Relaxed crystal structures

K4MnMo3O12 (P-1), relaxed in r2SCAN+U:
{"group": "P-1", "cell": {"a": 7.744, "b": 9.91, "c": 10.068, "alpha": 92.88, "beta": 106.59, "gamma": 105.42}, "sites": [["K", "1a", 0, 0, 0], ["K", "1d", 0.5, 0, 0], ["K", "2i", 0.1447, 0.5664, 0.884], ["K", "2i", 0.2474, 0.5262, 0.4729], ["K", "2i", 0.2756, 0.2371, 0.7766], ["Mn", "2i", 0.3478, 0.1213, 0.4506], ["Mo", "2i", 0.1192, 0.8486, 0.611], ["Mo", "2i", 0.2567, 0.8085, 0.2479], ["Mo", "2i", 0.3807, 0.3608, 0.1871], ["O", "2i", 0.0534, 0.6908, 0.2665], ["O", "2i", 0.1072, 0.148, 0.4968], ["O", "2i", 0.1038, 0.6711, 0.6312], ["O", "2i", 0.1766, 0.9462, 0.7763], ["O", "2i", 0.2011, 0.4412, 0.1328], ["O", "2i", 0.247, 0.9867, 0.2653], ["O", "2i", 0.2624, 0.7829, 0.0763], ["O", "2i", 0.3035, 0.9168, 0.5357], ["O", "2i", 0.3442, 0.2176, 0.0595], ["O", "2i", 0.3874, 0.3083, 0.357], ["O", "2i", 0.403, 0.5116, 0.7901], ["O", "2i", 0.4629, 0.7745, 0.3592]]}

K4MnMo3O12 (P1), relaxed in r2SCAN+U:
{"group": "P1", "cell": {"a": 7.92, "b": 10.123, "c": 9.669, "alpha": 94.04, "beta": 105.04, "gamma": 106.55}, "sites": [["K", "1a", 0, 0, 0], ["K", "1a", 0.4973, 0.0391, 0.0201], ["K", "1a", 0.1654, 0.5735, 0.8805], ["K", "1a", 0.8914, 0.4761, 0.1371], ["K", "1a", 0.2467, 0.5631, 0.4464], ["K", "1a", 0.753, 0.4701, 0.5139], ["K", "1a", 0.7319, 0.775, 0.2269], ["K", "1a", 0.629, 0.8715, 0.5773], ["Mn", "1a", 0.3664, 0.1469, 0.4619], ["Mn", "1a", 0.2174, 0.234, 0.785], ["Mo", "1a", 0.1401, 0.8891, 0.6212], ["Mo", "1a", 0.9267, 0.1739, 0.4083], ["Mo", "1a", 0.2533, 0.8344, 0.2309], ["Mo", "1a", 0.7446, 0.2184, 0.7951], ["Mo", "1a", 0.3753, 0.3774, 0.175], ["Mo", "1a", 0.6024, 0.5673, 0.8072], ["O", "1a", 0.1418, 0.7232, 0.6633], ["O", "1a", 0.1868, 1.0151, 0.7805], ["O", "1a", 0.3155, 0.9482, 0.535], ["O", "1a", 0.9225, 0.8697, 0.5051], ["O", "1a", 0.9428, 0.3472, 0.3799], ["O", "1a", 0.8792, 0.0692, 0.2405], ["O", "1a", 0.7412, 0.1158, 0.4775], ["O", "1a", 0.1434, 0.1787, 0.5409], ["O", "1a", 0.0601, 0.7321, 0.2766], ["O", "1a", 0.2954, 1.0197, 0.2637], ["O", "1a", 0.2091, 0.8045, 0.0417], ["O", "1a", 0.4446, 0.7821, 0.3119], ["O", "1a", 0.9814, 0.2896, 0.7935], ["O", "1a", 0.7071, 0.0403, 0.8013], ["O", "1a", 0.7035, 0.2652, 0.9571], ["O", "1a", 0.5755, 0.2485, 0.647], ["O", "1a", 0.2243, 0.4763, 0.1447], ["O", "1a", 0.3055, 0.2398, 0.0247], ["O", "1a", 0.3772, 0.3165, 0.3447], ["O", "1a", 0.5994, 0.4899, 0.2025], ["O", "1a", 0.7985, 0.5113, 0.8424], ["O", "1a", 0.6457, 0.716, 0.9325], ["O", "1a", 0.5683, 0.6122, 0.631], ["O", "1a", 0.3959, 0.4358, 0.8119]]}

MnMo5O12 (P-1), relaxed in r2SCAN+U:
{"group": "P-1", "cell": {"a": 7.864, "b": 7.253, "c": 7.295, "alpha": 100.98, "beta": 89.07, "gamma": 91.23}, "sites": [["Mn", "2i", 0.1666, 0.0847, 0.914], ["Mo", "2i", 0.4941, 0.2519, 0.7458], ["Mo", "2i", 0.8309, 0.4192, 0.5816], ["Mo", "2i", 0.1628, 0.0785, 0.4076], ["Mo", "2i", 0.5, 0.2436, 0.2414], ["Mo", "2i", 0.8351, 0.4126, 0.0796], ["O", "2i", 0.0647, 0.0335, 0.1734], ["O", "2i", 0.4006, 0.1984, -0.0081], ["O", "2i", 0.7297, 0.8642, 0.3516], ["O", "2i", 0.7329, 0.3647, 0.8256], ["O", "2i", 0.4017, 0.7004, 0.5027], ["O", "2i", 0.0679, 0.5353, 0.6619], ["O", "2i", 0.0713, 0.34, 0.9611], ["O", "2i", 0.7359, 0.1688, 0.1309], ["O", "2i", 0.3985, 0.5049, 0.8031], ["O", "2i", 0.396, 0.9985, 0.2966], ["O", "2i", 0.7318, 0.6722, 0.641], ["O", "2i", 0.0648, 0.8367, 0.4677]]}

MoO2 (P42/mnm), relaxed in r2SCAN+U:
{"group": "P4_2/mnm", "cell": {"a": 4.654, "c": 3.202}, "sites": [["Mo", "2a", 0, 0, 0], ["O", "4f", 0.3034, 0.3034, 0]]}

K2MnMo2O8 (P1), relaxed in r2SCAN+U:
{"group": "P1", "cell": {"a": 7.895, "b": 10.178, "c": 9.202, "alpha": 89.14, "beta": 103.95, "gamma": 110.78}, "sites": [["K", "1a", 0, 0.98, 0.98], ["K", "1a", 0.5594, -0.0014, -0.0038], ["K", "1a", 0.862, 0.4763, 0.1282], ["K", "1a", 0.2293, 0.5044, 0.5026], ["K", "1a", 0.7083, 0.7321, 0.2969], ["K", "1a", 0.5991, 0.8789, 0.5852], ["Mn", "1a", 0.4173, 0.1366, 0.4014], ["Mn", "1a", 0.3183, 0.2351, 0.7483], ["Mn", "1a", 0.1053, 0.5773, 0.859], ["Mo", "1a", 0.1555, 0.8787, 0.628], ["Mo", "1a", 0.9041, 0.1586, 0.3978], ["Mo", "1a", 0.2493, 0.8082, 0.2011], ["Mo", "1a", 0.7427, 0.2474, 0.7511], ["Mo", "1a", 0.3198, 0.3636, 0.1065], ["Mo", "1a", 0.6282, 0.6059, 0.7843], ["O", "1a", 0.1743, 0.7135, 0.6833], ["O", "1a", 0.2608, 1.0081, 0.7828], ["O", "1a", 0.2796, 0.9402, 0.4874], ["O", "1a", 0.9226, 0.8604, 0.5612], ["O", "1a", 0.9457, 0.3194, 0.319], ["O", "1a", 0.8515, 0.0251, 0.2561], ["O", "1a", 0.7002, 0.1297, 0.4668], ["O", "1a", 0.1071, 0.1795, 0.548], ["O", "1a", 0.0135, 0.7546, 0.2044], ["O", "1a", 0.3575, 0.9972, 0.2108], ["O", "1a", 0.2553, 0.7539, 0.0199], ["O", "1a", 0.372, 0.7264, 0.3335], ["O", "1a", 0.9481, 0.3839, 0.7254], ["O", "1a", 0.7782, 0.0876, 0.7825], ["O", "1a", 0.6929, 0.2797, 0.9181], ["O", "1a", 0.5195, 0.2362, 0.621], ["O", "1a", 0.1599, 0.4529, 0.0501], ["O", "1a", 0.2713, 0.2314, -0.0377], ["O", "1a", 0.3045, 0.276, 0.276], ["O", "1a", 0.546, 0.4874, 0.1364], ["O", "1a", 0.8469, 0.5866, 0.8655], ["O", "1a", 0.633, 0.7638, 0.8636], ["O", "1a", 0.6049, 0.6231, 0.5929], ["O", "1a", 0.4198, 0.4584, 0.7908]]}

K6Mn2Mo5O20 (P1), relaxed in r2SCAN+U:
{"group": "P1", "cell": {"a": 6.004, "b": 5.996, "c": 19.052, "alpha": 90.85, "beta": 82.71, "gamma": 120.59}, "sites": [["K", "1a", 0.744, 0.371, 0.86], ["K", "1a", 0.1333, 0.0961, 0.7213], ["K", "1a", 0.3266, 0.1619, 0.2521], ["K", "1a", 0.0168, 0.4389, 0.3812], ["K", "1a", 0.266, 0.0931, 0.5074], ["K", "1a", 0.5414, 0.7538, 0.5888], ["Mn", "1a", 0.0463, 0.0153, 0.9217], ["Mn", "1a", 0.9604, 0.9777, 0.0805], ["Mo", "1a", 0.6569, 0.3214, 0.0281], ["Mo", "1a", 0.2502, 0.6248, 0.1606], ["Mo", "1a", 0.43, 0.7072, 0.8242], ["Mo", "1a", 0.6618, 0.7259, 0.4039], ["Mo", "1a", 0.8506, 0.4119, 0.6406], ["O", "1a", 0.3424, 0.162, -0.0039], ["O", "1a", 0.8407, 0.1693, -0.0043], ["O", "1a", 0.8417, 0.6554, -0.0066], ["O", "1a", 0.6092, 0.3022, 0.1183], ["O", "1a", 0.0882, 0.2911, 0.1423], ["O", "1a", 0.5697, 0.7775, 0.1146], ["O", "1a", 0.0932, 0.7867, 0.1347], ["O", "1a", 0.2625, 0.6512, 0.2519], ["O", "1a", 0.2486, 0.3776, 0.8585], ["O", "1a", 0.7408, 0.8662, 0.8553], ["O", "1a", 0.2522, 0.868, 0.8501], ["O", "1a", 0.4803, 0.7004, 0.733], ["O", "1a", 0.8934, 0.9731, 0.3408], ["O", "1a", 0.8226, 0.691, 0.4707], ["O", "1a", 0.4335, 0.8054, 0.4462], ["O", "1a", 0.4931, 0.419, 0.3674], ["O", "1a", 0.8219, 0.3264, 0.7315], ["O", "1a", 0.5378, 0.3048, 0.6172], ["O", "1a", -0.006, 0.2549, 0.5905], ["O", "1a", 0.0525, 0.7506, 0.6244]]}

K4MnMo3O12 (P1), relaxed in r2SCAN+U:
{"group": "P1", "cell": {"a": 6.031, "b": 5.96, "c": 22.631, "alpha": 90.44, "beta": 89.52, "gamma": 119.95}, "sites": [["K", "1a", 0.667, 0.333, 0.89], ["K", "1a", 1.0434, 0.0037, 0.7808], ["K", "1a", -0.007, -0.0185, 0.2343], ["K", "1a", 0.3093, 0.6582, 0.3258], ["K", "1a", -0.0458, 0.0272, 0.4131], ["K", "1a", 0.5883, 0.3388, 0.531], ["K", "1a", -0.0191, -0.0078, 0.603], ["K", "1a", 0.3455, 0.6664, 0.6644], ["Mn", "1a", -0.0072, -0.0024, 0.9436], ["Mn", "1a", -0.0179, -0.0034, 0.0734], ["Mo", "1a", 0.6531, 0.3297, 0.0296], ["Mo", "1a", 0.3174, 0.6644, 0.1398], ["Mo", "1a", 0.3299, 0.6636, 0.8604], ["Mo", "1a", 0.6501, 0.3302, 0.3487], ["Mo", "1a", 0.266, 0.6732, 0.5089], ["Mo", "1a", 0.6839, 0.3409, 0.7077], ["O", "1a", 0.3297, 0.173, 0.0015], ["O", "1a", 0.8189, 0.1627, 0.003], ["O", "1a", 0.8125, 0.6574, 0.0009], ["O", "1a", 0.6529, 0.3298, 0.1042], ["O", "1a", 0.1644, 0.3257, 0.1246], ["O", "1a", 0.6501, 0.8149, 0.1227], ["O", "1a", 0.1723, 0.8061, 0.0984], ["O", "1a", 0.2798, 0.7108, 0.2144], ["O", "1a", 0.166, 0.3362, 0.8856], ["O", "1a", 0.66, 0.8288, 0.8815], ["O", "1a", 0.1726, 0.8286, 0.8886], ["O", "1a", 0.3022, 0.6614, 0.7843], ["O", "1a", 0.321, 0.144, 0.3311], ["O", "1a", 0.8216, 0.2067, 0.3102], ["O", "1a", 0.767, 0.6567, 0.3285], ["O", "1a", 0.7043, 0.3049, 0.4244], ["O", "1a", 0.3244, 0.5561, 0.4424], ["O", "1a", 0.0519, 0.4199, 0.5561], ["O", "1a", 0.553, 0.8337, 0.5501], ["O", "1a", 0.1496, 0.8909, 0.5002], ["O", "1a", 0.574, 0.3228, 0.7813], ["O", "1a", 0.4233, 0.2351, 0.6584], ["O", "1a", 0.8234, 0.1439, 0.6986], ["O", "1a", 0.9098, 0.6646, 0.6902]]}

K3Mn2O8 (R-3m), relaxed in r2SCAN+U:
{"group": "R-3m", "cell": {"a": 5.724, "c": 21.168}, "sites": [["K", "3a", 0, 0, 0], ["K", "6c", 0, 0, 0.2036], ["Mn", "6c", 0, 0, 0.4077], ["O", "6c", 0, 0, 0.3316], ["O", "18h", 0.1536, 0.8464, 0.5663]]}
